Crystal record: HfPd6Al (Cmmm)

HfPd6Al was modelled from HfPd6Al (P4/mmm; itself a constructed crystal) by rearranging the Al and Hf atoms into a pattern of space group Cmmm.

The geometry is from r2SCAN (our DFT code, 500 eV cutoff) under symmetry constraints. Single-point runs followed with the hybrid HSE06 (our DFT code). Values from PBEsol (our DFT code) follow a separate relaxation.

Computing times, on virtual CPUs of a shared AMD EPYC server
Method | k-points | One run
r2SCAN (our DFT code) | 6×4×6 | 2 min on 4 CPUs
r2SCAN (VASP) | 6×4×6 | not given
PBEsol (our DFT code) | 6×4×6 | 3.5 min on 2 CPUs
mBEEF (VASP) | 6×4×6 | not given
HSE06 (our DFT code) | 6×4×6 | 1.9 min on 16 CPUs
One run is the wall time to compute the 24-atom cell from scratch, at fixed geometry with those k-points, plus any analysis of its bands, orbitals and charges, which differs between methods.

HSE06 tends to make a metal's bands too wide and its moments too large, so a GGA is often nearer to measurement. The density of states is a broadened average over interpolated bands, and can be 20% or more from the value at the Fermi level itself. The k-mesh alone can make changes of about 3% in the density of states, so its trend here is hardly resolved.

data_HfPd6Al
_symmetry_space_group_name_H-M 'Cmmm'
_symmetry_Int_Tables_number 65
_cell_length_a 5.574
_cell_length_b 16.771
_cell_length_c 7.793
_cell_angle_alpha 90
_cell_angle_beta 90
_cell_angle_gamma 90
loop_
_atom_site_label
_atom_site_fract_x
_atom_site_fract_y
_atom_site_fract_z
Al1 0 0.1591 0.5
Hf1 0 0.5 0.5
Pd1 0 0.3331 0
Pd2 0 0 0
Pd3 0 0.3358 0.5
Pd4 0 0 0.5
Pd5 0.25 0.0831 0.2478
Pd6 0.25 0.25 0.2602
Hf2 0 0.1708 0
Al2 0 0.5 0

Formation energy (eV/atom): r2SCAN gives −0.763, PBEsol gives −0.774
Volume per atom (Å³): r2SCAN gives 15.18, PBEsol gives 14.90
Density of states within 0.4 eV of E_F (states/eV per atom): r2SCAN gives 0.44, HSE06 gives 0.26, PBEsol gives 0.50

It has no band gap in r2SCAN, and the states at the Fermi level are mainly Pd d. It has none in HSE06 either.

At 0 K, the machine-learned potential PET-MAD-S 1.6 finds no imaginary vibration in a supercell of 48 atoms. In r2SCAN another ordering, of space group Cmmm, lies 16 meV/atom lower.